Relaxed point defects in Sr4GeP4 (P-43n)

Each is one defect in a periodic cell, named by the atoms that it adds and removes. Nearby atoms may have rearranged, and its site needn't be the most stable one. Unless it was free, the lattice is the bulk crystal's, which may come from another functional.

P in place of one Ge atom (Ge15P65Sr64, charge +1), relaxed in r2SCAN:
144
Lattice="12.5344 12.5344 0 12.5344 0 -12.5344 0 12.5344 -12.5344" pbc="T T T"
P 13.808 13.809 -23.797
P 23.794 23.795 -23.797
P 16.934 17.315 -23.734
P 20.67 20.289 -23.734
P 17.314 13.867 -20.669
P 20.288 23.736 -20.668
Sr 10.878 11.342 -20.606
Sr 14.191 13.728 -20.604
Sr 16.983 16.982 -20.62
Sr 20.619 20.62 -20.621
P 13.867 16.939 -20.287
P 23.735 20.665 -20.287
P 20.159 17.444 -20.161
P 17.445 20.158 -20.16
P 13.998 10.688 -20.14
P 11.071 14.38 -20.141
Ge 12.533 9.4 -18.805
Ge 12.536 15.668 -18.805
Ge 18.803 18.8 -18.804
Sr 7.927 10.719 -17.599
Sr 17.14 14.352 -17.602
P 11.064 10.682 -17.478
P 14.004 14.386 -17.477
P 17.444 17.444 -17.446
P 20.158 20.16 -17.446
P 13.866 8.123 -17.339
P 11.202 16.944 -17.339
P 23.734 16.933 -17.314
P 13.868 20.669 -17.314
Sr 10.719 7.468 -17.138
Sr 14.35 17.599 -17.14
Sr 14.195 11.333 -16.987
Sr 10.873 13.734 -16.985
Sr 20.621 16.984 -16.983
Sr 16.983 20.619 -16.984
P 17.34 11.202 -16.949
P 7.729 13.868 -16.948
P 20.288 13.87 -16.937
P 17.315 23.734 -16.937
Ge 6.263 12.533 -15.669
Ge 18.805 12.536 -15.67
Sr 7.47 7.928 -14.352
Sr 10.715 10.715 -14.356
P 7.59 11.065 -14.385
P 20.14 11.07 -14.383
P 4.929 13.999 -14.384
P 17.479 14.004 -14.386
Sr 14.354 14.355 -14.354
Sr 17.597 17.141 -14.351
Sr 11.34 4.464 -14.189
Sr 13.736 8.085 -14.195
Sr 11.331 16.984 -14.194
Sr 13.727 20.606 -14.19
P 14.38 4.928 -13.997
P 10.686 7.592 -14.002
P 14.381 17.478 -14.003
P 10.688 20.142 -13.997
P 16.949 7.729 -13.866
P 13.892 11.177 -13.894
P 11.178 13.891 -13.893
P 8.12 17.34 -13.865
P 20.665 17.315 -13.868
P 16.937 20.289 -13.867
P 23.796 13.808 -13.809
P 13.807 23.796 -13.809
Sr 4.465 10.878 -13.727
Sr 16.986 10.873 -13.737
Sr 8.085 14.195 -13.737
Sr 20.605 14.19 -13.728
Ge 9.4 6.264 -12.535
Ge 15.668 6.263 -12.532
Ge 12.535 12.533 -12.537
Ge 9.401 18.806 -12.532
Ge 15.668 18.806 -12.535
Sr 8.082 10.873 -11.333
Sr 20.604 10.878 -11.343
Sr 4.463 14.192 -11.345
Sr 16.985 14.197 -11.335
P 8.124 7.73 -11.202
P 11.176 11.177 -11.18
P 13.892 13.891 -11.179
P 16.945 17.34 -11.201
P 10.685 4.927 -11.07
P 14.386 7.591 -11.064
P 10.684 17.477 -11.065
P 14.384 20.142 -11.07
Sr 13.725 4.465 -10.877
Sr 11.334 8.083 -10.871
Sr 13.736 16.986 -10.872
Sr 11.344 20.603 -10.875
Sr 10.691 1.844 -10.691
Sr 7.465 4.607 -10.721
Sr 5.071 7.927 -10.719
Sr 17.6 7.928 -10.718
Sr 1.843 10.69 -10.691
Sr 14.353 10.714 -10.715
P 4.926 11.071 -10.688
P 17.475 11.066 -10.685
P 7.592 14.004 -10.686
P 20.142 13.998 -10.688
Sr 10.715 14.354 -10.716
Sr 7.47 17.141 -10.72
Ge 6.263 12.536 -9.402
Ge 18.805 12.533 -9.402
Sr 4.449 4.449 -8.085
Sr 8.084 8.085 -8.086
P 7.729 11.204 -8.122
Sr 10.873 11.333 -8.085
Sr 14.195 13.737 -8.084
P 17.339 13.865 -8.123
Sr 10.718 5.069 -7.927
Sr 1.816 7.467 -7.925
Sr 14.352 7.471 -7.926
Sr 10.717 17.598 -7.927
P 11.202 8.12 -7.728
P 13.865 16.95 -7.728
P 7.625 4.909 -7.627
P 4.91 7.624 -7.626
P 14.004 10.686 -7.591
P 11.064 14.383 -7.59
Sr 7.928 1.814 -7.467
Sr 4.608 10.718 -7.467
Sr 17.142 10.717 -7.471
Sr 7.928 14.35 -7.471
Ge 6.269 6.266 -6.27
Ge 12.535 9.401 -6.263
Ge 12.533 15.668 -6.262
Sr 4.606 1.816 -5.072
Sr 7.927 10.72 -5.069
P 4.91 4.909 -4.911
P 7.624 7.626 -4.912
P 11.069 10.684 -4.927
P 13.998 14.384 -4.927
Sr 1.814 5.069 -4.606
Sr 10.72 7.464 -4.605
Sr 4.45 8.084 -4.451
Sr 14.19 11.344 -4.466
Sr 10.878 13.724 -4.465
Sr 8.085 4.45 -4.45
Sr 1.844 1.844 -1.844
Sr 5.067 4.608 -1.815
Sr 7.466 7.927 -1.817
Sr 10.69 10.692 -1.845
P 0 0 -0.002

One P vacancy (Ge16P63Sr64, charge +2, atomic moments summing to 0.4 μB), relaxed in r2SCAN:
143
Lattice="12.5344 12.5344 0 12.5344 0 -12.5344 0 12.5344 -12.5344" pbc="T T T"
P 16.92 17.305 -23.724
P 20.652 20.279 -23.738
P 23.765 23.754 -23.667
P 17.307 13.877 -20.682
P 20.279 23.746 -20.659
Sr 10.866 11.326 -20.584
Sr 16.989 16.988 -20.615
Sr 20.618 20.625 -20.615
Sr 14.245 13.694 -20.419
P 13.878 16.923 -20.295
P 23.742 20.655 -20.266
P 11.128 14.378 -20.21
P 20.16 17.445 -20.156
P 17.448 20.159 -20.158
P 14.014 10.675 -20.143
Ge 12.538 9.396 -18.796
Ge 12.528 15.679 -18.81
Ge 18.804 18.804 -18.8
Sr 7.932 10.718 -17.598
Sr 17.163 14.36 -17.584
P 11.076 10.686 -17.466
P 14 14.387 -17.466
P 11.194 16.934 -17.351
P 17.444 17.447 -17.444
P 20.161 20.161 -17.443
P 13.876 8.124 -17.329
P 23.744 16.941 -17.323
P 13.866 20.654 -17.323
Sr 10.72 7.47 -17.135
Sr 14.357 17.595 -17.136
Sr 14.201 11.313 -16.957
Sr 10.879 13.73 -16.99
P 20.278 13.866 -16.951
Sr 20.625 16.988 -16.985
Sr 16.988 20.617 -16.978
P 17.344 11.197 -16.945
P 7.739 13.875 -16.946
P 17.336 23.739 -16.945
Ge 6.272 12.538 -15.672
Ge 18.808 12.531 -15.667
Sr 7.473 7.931 -14.351
Sr 10.716 10.715 -14.353
P 7.602 11.075 -14.382
P 20.159 11.077 -14.385
P 4.925 14.013 -14.396
P 17.469 13.999 -14.39
Sr 17.599 17.142 -14.351
Sr 14.354 14.351 -14.344
Sr 11.326 4.484 -14.202
Sr 13.733 8.079 -14.189
Sr 11.334 16.982 -14.192
Sr 13.743 20.596 -14.198
P 10.69 7.601 -13.991
P 14.381 17.471 -14.007
P 10.686 20.158 -13.99
P 14.378 4.856 -13.939
P 16.938 7.715 -13.874
P 13.889 11.164 -13.882
P 11.188 13.889 -13.904
P 8.123 17.343 -13.869
P 20.657 17.336 -13.861
P 16.947 20.277 -13.856
P 23.762 13.936 -13.838
Sr 8.113 14.199 -13.756
P 13.938 23.765 -13.844
Sr 4.487 10.864 -13.742
Sr 16.985 10.873 -13.734
Sr 20.582 14.218 -13.75
Ge 9.398 6.271 -12.529
Ge 15.679 6.256 -12.54
Ge 0.003 12.535 -12.531
Ge 12.531 12.531 -12.538
Ge 9.401 18.808 -12.536
Ge 15.669 18.792 -12.536
Sr 4.649 14.243 -11.376
Sr 8.078 10.876 -11.338
Sr 20.595 10.869 -11.328
Sr 16.979 14.196 -11.337
P 8.125 7.736 -11.191
P 11.163 11.187 -11.179
P 13.889 13.888 -11.182
P 16.94 17.336 -11.2
P 10.672 4.922 -11.054
P 14.386 7.602 -11.068
P 10.676 17.467 -11.067
P 14.372 20.109 -11.062
Sr 11.314 8.11 -10.866
Sr 13.732 16.979 -10.87
Sr 13.693 4.65 -10.823
Sr 11.32 20.579 -10.848
Sr 10.564 1.814 -10.735
Sr 7.447 4.619 -10.718
Sr 5.066 7.932 -10.722
Sr 17.595 7.93 -10.71
Sr 1.801 10.562 -10.717
Sr 14.35 10.724 -10.715
P 4.857 11.128 -10.689
P 17.47 11.059 -10.686
P 7.603 13.999 -10.684
P 20.11 14.005 -10.698
Sr 10.725 14.353 -10.717
Sr 7.486 17.162 -10.708
Ge 6.258 12.527 -9.389
Ge 18.793 12.53 -9.399
Sr 4.447 4.446 -8.087
Sr 8.083 8.078 -8.079
P 7.718 11.194 -8.134
Sr 10.874 11.333 -8.084
Sr 14.197 13.732 -8.09
P 17.337 13.865 -8.126
Sr 10.701 5.073 -7.927
Sr 1.818 7.448 -7.912
Sr 14.362 7.485 -7.904
Sr 10.716 17.599 -7.923
P 11.2 8.121 -7.724
P 13.867 16.943 -7.73
P 7.622 4.904 -7.625
P 4.911 7.62 -7.631
P 14 10.679 -7.6
P 11.061 14.38 -7.597
Sr 7.933 1.812 -7.47
Sr 4.606 10.702 -7.46
Sr 17.144 10.716 -7.469
Sr 7.93 14.357 -7.473
Ge 6.266 6.264 -6.27
Ge 12.532 9.401 -6.259
Ge 12.531 15.668 -6.274
Sr 4.62 1.816 -5.087
Sr 7.933 10.715 -5.068
P 14.006 14.371 -4.959
P 4.904 4.908 -4.913
P 7.625 7.623 -4.911
P 11.078 10.682 -4.908
Sr 1.811 5.064 -4.6
Sr 10.718 7.466 -4.6
Sr 8.079 4.454 -4.451
Sr 4.455 8.081 -4.456
Sr 14.219 11.319 -4.486
Sr 10.868 13.74 -4.474
Sr 1.815 1.799 -1.971
Sr 5.073 4.604 -1.832
Sr 7.467 7.932 -1.819
Sr 10.712 10.712 -1.822

One interstitial Ge atom (Ge17P64Sr64, charge +3, atomic moments summing to 0.5 μB), relaxed in r2SCAN:
145
Lattice="12.5344 12.5344 0 12.5344 0 -12.5344 0 12.5344 -12.5344" pbc="T T T"
P 17.12 17.188 -23.81
P 13.744 13.892 -23.658
P 20.665 20.282 -23.712
P 23.684 23.663 -23.734
P 17.331 13.881 -20.653
Sr 10.868 11.332 -20.621
Sr 14.141 13.719 -20.558
Sr 16.989 16.983 -20.569
Sr 20.629 20.675 -20.55
P 20.263 23.748 -20.63
P 13.874 16.956 -20.272
P 23.737 20.66 -20.258
P 17.474 20.135 -20.184
P 13.999 10.682 -20.131
P 11.056 14.395 -20.122
P 20.212 17.448 -20.01
Ge 12.537 9.404 -18.796
Ge 12.537 15.687 -18.797
Ge 18.801 18.826 -18.75
Sr 7.959 10.746 -17.586
Sr 17.141 14.359 -17.573
P 11.074 10.679 -17.46
P 14.016 14.4 -17.47
P 17.437 17.459 -17.428
P 20.134 20.213 -17.415
P 13.874 8.128 -17.334
P 23.745 16.942 -17.319
P 11.199 16.956 -17.323
P 13.866 20.669 -17.316
Sr 10.715 7.474 -17.129
Sr 14.348 17.61 -17.123
P 17.346 11.211 -16.969
Sr 14.206 11.334 -16.975
Sr 10.93 13.72 -17.037
Sr 16.968 20.636 -16.957
P 7.734 13.887 -16.942
P 20.271 13.868 -16.947
Sr 20.628 16.987 -16.934
P 17.293 23.84 -16.856
Ge 18.81 12.532 -15.673
Ge 6.3 12.565 -15.629
Sr 10.785 10.666 -14.355
P 7.622 11.067 -14.385
P 20.141 11.061 -14.395
P 17.486 13.997 -14.384
Sr 14.401 14.355 -14.354
Sr 7.475 7.913 -14.339
Sr 17.601 17.139 -14.34
Sr 11.312 4.444 -14.191
Sr 13.751 8.061 -14.221
P 4.992 14.119 -14.239
Sr 11.386 16.985 -14.194
Sr 13.721 20.616 -14.188
P 14.396 4.917 -14
P 10.711 7.591 -13.989
P 14.387 17.473 -13.999
P 10.602 20.042 -14.043
P 16.955 7.736 -13.888
P 13.921 11.127 -13.861
P 11.324 13.892 -13.935
P 23.697 13.88 -13.897
Sr 8.417 14.002 -13.918
P 16.947 20.278 -13.868
P 13.915 23.735 -13.863
P 7.984 17.224 -13.79
P 20.655 17.343 -13.849
Sr 4.461 10.831 -13.719
Sr 16.999 10.892 -13.738
Sr 20.61 14.199 -13.734
Ge 15.712 6.233 -12.572
Ge 9.411 6.274 -12.526
Ge 12.587 12.512 -12.528
Ge 25.018 12.512 -12.533
Ge 6.271 15.674 -12.531
Ge 9.377 18.785 -12.499
Ge 15.664 18.808 -12.538
Sr 8.07 10.831 -11.347
Sr 20.611 10.896 -11.33
Sr 16.997 14.2 -11.33
P 8.135 7.744 -11.193
P 11.152 11.203 -11.201
P 13.91 13.878 -11.165
Sr 4.109 13.988 -11.152
P 16.951 17.341 -11.215
P 10.683 4.939 -11.061
P 10.686 17.462 -11.063
P 14.372 20.128 -11.071
P 14.498 7.481 -11.016
Sr 13.683 4.445 -10.868
Sr 11.356 8.076 -10.874
Sr 13.764 16.982 -10.869
P 7.51 14.148 -10.838
Sr 11.328 20.597 -10.836
Sr 10.669 1.819 -10.707
Sr 7.472 4.606 -10.726
Sr 5.067 7.909 -10.726
Sr 17.624 7.973 -10.73
Sr 1.751 10.667 -10.705
Sr 14.381 10.701 -10.696
P 4.913 11.061 -10.677
P 17.467 11.06 -10.673
P 20.121 13.998 -10.68
Sr 10.769 14.36 -10.717
Sr 7.665 17.353 -10.378
Ge 18.798 12.531 -9.392
Ge 6.228 12.566 -9.432
P 7.784 11.317 -8.217
Sr 4.447 4.45 -8.132
Sr 8.108 8.104 -8.107
Sr 10.914 11.342 -8.093
Sr 14.21 13.733 -8.078
P 17.334 13.864 -8.118
Sr 10.723 5.072 -7.935
Sr 1.826 7.474 -7.93
Sr 14.368 7.463 -7.884
Sr 10.778 17.622 -7.869
P 4.939 7.676 -7.651
P 11.214 8.128 -7.746
P 13.863 16.945 -7.743
P 7.636 4.926 -7.64
P 14.02 10.677 -7.591
P 11.06 14.383 -7.601
Sr 7.929 1.825 -7.49
Sr 4.577 10.743 -7.475
Sr 17.148 10.724 -7.448
Sr 7.93 14.36 -7.414
Ge 6.274 6.292 -6.317
Ge 12.538 9.404 -6.264
Ge 12.536 15.653 -6.264
Sr 4.604 1.822 -5.117
P 4.864 4.913 -5.057
Sr 7.927 10.728 -5.083
P 7.604 7.605 -4.886
P 11.055 10.675 -4.94
P 14.01 14.385 -4.928
Sr 1.762 5.085 -4.658
Sr 10.715 7.466 -4.638
Sr 8.09 4.453 -4.499
Sr 4.447 8.137 -4.514
Sr 10.863 13.732 -4.452
Sr 14.161 11.342 -4.437
Sr 4.894 4.802 -2.154
Sr 1.765 1.816 -1.818
Sr 7.461 7.973 -1.806
Sr 10.697 10.705 -1.837

One Ge vacancy (Ge15P64Sr64, charge -4), relaxed in r2SCAN:
143
Lattice="12.5344 12.5344 0 12.5344 0 -12.5344 0 12.5344 -12.5344" pbc="T T T"
P 13.901 13.895 -23.729
P 20.627 20.257 -23.746
P 23.706 23.707 -23.713
P 17.077 17.134 -23.562
Sr 14.203 13.784 -20.654
Sr 16.996 16.948 -20.651
Sr 20.534 20.614 -20.684
Sr 10.867 11.333 -20.628
P 17.348 13.804 -20.618
P 20.276 23.746 -20.646
P 13.855 16.942 -20.266
P 23.708 20.666 -20.28
P 17.436 20.142 -20.164
P 13.994 10.702 -20.142
P 11.061 14.374 -20.125
P 20.173 17.434 -20.124
Ge 12.531 9.4 -18.805
Ge 12.531 15.667 -18.797
Ge 18.789 18.799 -18.803
Sr 7.935 10.709 -17.603
Sr 17.135 14.357 -17.607
P 11.061 10.689 -17.478
P 13.995 14.368 -17.461
P 23.688 16.938 -17.394
P 17.446 17.447 -17.416
P 20.165 20.159 -17.442
P 13.855 8.128 -17.337
P 11.173 16.933 -17.323
P 13.858 20.66 -17.304
Sr 14.343 17.601 -17.162
Sr 10.762 7.465 -17.104
Sr 14.203 11.285 -16.952
P 17.349 11.261 -16.988
Sr 10.868 13.733 -16.977
P 7.741 13.858 -16.96
P 20.278 13.898 -16.96
Sr 20.617 16.996 -16.984
Sr 16.984 20.621 -16.997
P 17.342 23.727 -16.97
Ge 6.271 12.53 -15.668
Ge 18.812 12.56 -15.675
P 7.629 11.055 -14.403
P 20.183 11.127 -14.398
P 4.948 13.999 -14.394
P 17.481 14.031 -14.393
Sr 14.353 14.338 -14.356
Sr 7.499 7.922 -14.346
Sr 10.802 10.653 -14.348
Sr 17.605 17.143 -14.345
Sr 11.36 4.432 -14.236
P 14.255 4.759 -14.201
Sr 11.304 16.989 -14.189
Sr 13.733 20.611 -14.191
P 10.715 7.59 -13.99
P 17.082 7.933 -14.043
P 14.385 17.467 -14.008
P 10.7 20.13 -13.994
Sr 14.059 7.804 -13.904
P 13.9 11.172 -13.878
P 11.172 13.894 -13.893
P 23.697 13.854 -13.904
P 8.089 17.346 -13.857
P 20.639 17.342 -13.866
P 16.954 20.275 -13.866
P 13.889 23.681 -13.889
Sr 17.018 10.849 -13.757
Sr 4.458 10.896 -13.736
Sr 8.042 14.23 -13.734
Sr 20.633 14.205 -13.726
Ge 9.433 6.268 -12.534
Ge 0.013 12.534 -12.538
Ge 12.547 12.534 -12.535
Ge 9.37 18.801 -12.534
Ge 15.67 18.8 -12.533
Sr 20.576 10.837 -11.338
Sr 8.099 10.863 -11.347
Sr 4.483 14.219 -11.315
Sr 16.992 14.172 -11.335
Sr 14.057 4.732 -11.165
P 8.108 7.727 -11.204
P 11.163 11.213 -11.167
P 13.891 13.921 -11.184
P 16.95 17.325 -11.2
P 10.709 4.944 -11.078
P 10.695 17.469 -11.075
P 14.388 20.134 -11.059
Sr 17.279 7.635 -10.999
P 14.26 7.775 -10.868
Sr 13.731 16.993 -10.876
Sr 11.304 20.61 -10.878
Sr 11.363 8.098 -10.831
Sr 10.803 1.882 -10.722
Sr 7.499 4.61 -10.726
Sr 5.072 7.924 -10.726
Sr 1.819 10.729 -10.715
Sr 14.341 10.686 -10.683
P 4.944 11.037 -10.679
P 17.481 11.071 -10.676
P 7.648 13.942 -10.675
P 20.166 14.011 -10.669
Sr 10.719 14.352 -10.731
Sr 7.44 17.098 -10.703
Ge 6.278 12.508 -9.397
Ge 18.806 12.538 -9.401
Sr 4.45 4.446 -8.073
Sr 8.083 8.072 -8.087
P 7.744 11.171 -8.113
Sr 10.87 11.327 -8.076
Sr 14.202 13.731 -8.092
P 17.342 13.873 -8.101
Sr 10.759 5.067 -7.963
Sr 14.32 7.488 -7.952
Sr 1.812 7.467 -7.904
Sr 10.702 17.61 -7.938
P 13.857 16.946 -7.764
P 4.913 7.619 -7.655
P 11.154 8.125 -7.675
P 7.63 4.91 -7.63
P 11.059 14.375 -7.631
Sr 7.935 1.824 -7.468
Sr 4.601 10.711 -7.465
P 13.988 10.72 -7.539
Sr 17.134 10.682 -7.518
Sr 7.931 14.342 -7.475
Ge 6.255 6.269 -6.269
Ge 12.525 15.662 -6.293
Ge 12.524 9.405 -6.241
Sr 7.932 10.726 -5.064
Sr 4.6 1.851 -5.019
P 13.989 14.35 -4.996
P 4.902 4.925 -4.907
P 7.64 7.635 -4.948
P 11.059 10.689 -4.904
Sr 1.784 5.047 -4.582
Sr 10.705 7.456 -4.595
Sr 10.871 13.738 -4.461
Sr 8.001 4.454 -4.386
Sr 4.462 8.12 -4.421
Sr 14.202 11.337 -4.445
Sr 1.806 1.847 -1.854
Sr 7.443 7.97 -1.835
Sr 10.72 10.714 -1.805
Sr 4.744 4.896 -1.538

One Ge vacancy (Ge15P64Sr64, charge -3, atomic moments summing to 0.5 μB), relaxed in r2SCAN:
143
Lattice="12.5344 12.5344 0 12.5344 0 -12.5344 0 12.5344 -12.5344" pbc="T T T"
P 20.607 20.258 -23.751
P 13.898 13.908 -23.731
P 23.703 23.713 -23.713
P 17.058 17.138 -23.591
Sr 20.54 20.616 -20.676
Sr 10.864 11.337 -20.624
Sr 14.199 13.781 -20.648
P 17.345 13.808 -20.615
Sr 16.992 16.946 -20.643
P 20.272 23.746 -20.648
P 13.854 16.949 -20.268
P 23.709 20.666 -20.277
P 17.434 20.14 -20.168
P 13.993 10.702 -20.14
P 11.06 14.38 -20.123
P 20.17 17.434 -20.126
Ge 12.528 9.405 -18.804
Ge 12.531 15.672 -18.797
Ge 18.787 18.8 -18.803
Sr 7.932 10.712 -17.603
Sr 17.131 14.357 -17.602
P 11.059 10.692 -17.476
P 13.995 14.378 -17.461
P 23.704 16.945 -17.37
P 17.444 17.447 -17.418
P 20.159 20.16 -17.441
P 13.853 8.133 -17.332
P 11.176 16.94 -17.322
P 13.856 20.664 -17.303
Sr 14.341 17.605 -17.155
Sr 10.751 7.473 -17.11
Sr 14.194 11.3 -16.957
P 17.34 11.252 -16.975
Sr 10.867 13.737 -16.979
P 7.74 13.861 -16.958
Sr 20.616 16.998 -16.982
Sr 16.981 20.623 -16.993
P 17.338 23.731 -16.964
P 20.276 13.894 -16.949
Ge 6.27 12.533 -15.669
Ge 18.805 12.556 -15.671
P 7.621 11.059 -14.398
P 20.159 11.105 -14.393
P 4.949 14.004 -14.391
P 17.475 14.026 -14.386
Sr 14.347 14.348 -14.354
Sr 7.494 7.926 -14.345
Sr 10.782 10.672 -14.347
Sr 17.603 17.146 -14.343
Sr 11.352 4.446 -14.225
P 14.3 4.809 -14.182
Sr 11.305 16.993 -14.188
Sr 13.73 20.615 -14.19
P 10.716 7.594 -13.989
P 17.038 7.887 -14.034
P 14.38 17.473 -14.004
P 10.682 20.135 -13.993
Sr 13.98 7.871 -13.924
P 13.891 11.175 -13.877
P 11.173 13.899 -13.891
P 23.704 13.874 -13.901
P 8.086 17.344 -13.858
P 20.654 17.342 -13.863
P 16.952 20.276 -13.865
P 13.89 23.694 -13.886
Sr 4.46 10.888 -13.735
Sr 16.995 10.866 -13.747
Sr 8.05 14.221 -13.732
Sr 20.626 14.204 -13.723
Ge 9.434 6.275 -12.526
Ge 0.009 12.541 -12.534
Ge 12.542 12.539 -12.53
Ge 9.364 18.802 -12.528
Ge 15.665 18.805 -12.532
Sr 20.576 10.842 -11.333
Sr 8.095 10.868 -11.342
Sr 4.479 14.2 -11.311
Sr 16.989 14.184 -11.33
P 8.111 7.732 -11.201
P 11.16 11.217 -11.163
P 13.889 13.923 -11.18
P 16.949 17.333 -11.2
Sr 14.022 4.727 -11.117
P 10.72 4.952 -11.076
P 10.683 17.473 -11.069
P 14.381 20.139 -11.061
Sr 17.297 7.646 -10.965
P 14.267 7.774 -10.889
Sr 13.728 16.996 -10.874
Sr 11.303 20.614 -10.874
Sr 11.354 8.113 -10.822
Sr 10.79 1.88 -10.716
Sr 7.494 4.612 -10.724
Sr 5.069 7.927 -10.724
Sr 1.817 10.728 -10.714
Sr 14.336 10.706 -10.671
P 4.942 11.039 -10.676
P 17.475 11.069 -10.677
P 7.642 13.948 -10.671
P 20.159 14.013 -10.672
Sr 10.717 14.355 -10.724
Sr 7.44 17.094 -10.697
Ge 6.277 12.51 -9.391
Ge 18.802 12.539 -9.402
Sr 4.451 4.448 -8.078
Sr 8.08 8.077 -8.085
P 7.742 11.175 -8.11
Sr 10.868 11.335 -8.069
Sr 14.2 13.738 -8.085
P 17.338 13.874 -8.105
Sr 10.753 5.072 -7.954
Sr 1.806 7.475 -7.916
Sr 14.32 7.495 -7.941
Sr 10.702 17.612 -7.93
P 13.858 16.951 -7.756
P 4.909 7.619 -7.65
P 11.157 8.131 -7.676
P 7.629 4.912 -7.63
P 11.057 14.385 -7.618
Sr 7.933 1.823 -7.469
Sr 4.598 10.716 -7.466
P 13.986 10.725 -7.536
Sr 17.134 10.688 -7.51
Sr 7.928 14.341 -7.467
Ge 6.258 6.267 -6.269
Ge 12.526 15.667 -6.282
Ge 12.522 9.411 -6.237
Sr 7.93 10.729 -5.063
Sr 4.604 1.846 -5.029
P 13.993 14.366 -4.978
P 4.907 4.924 -4.903
P 7.632 7.637 -4.941
P 11.056 10.692 -4.9
Sr 1.802 5.066 -4.612
Sr 10.705 7.46 -4.595
Sr 4.45 8.118 -4.453
Sr 10.87 13.74 -4.458
Sr 8.018 4.451 -4.4
Sr 14.201 11.34 -4.444
Sr 1.821 1.833 -1.844
Sr 7.449 7.954 -1.84
Sr 10.719 10.719 -1.803
Sr 4.828 4.832 -1.566
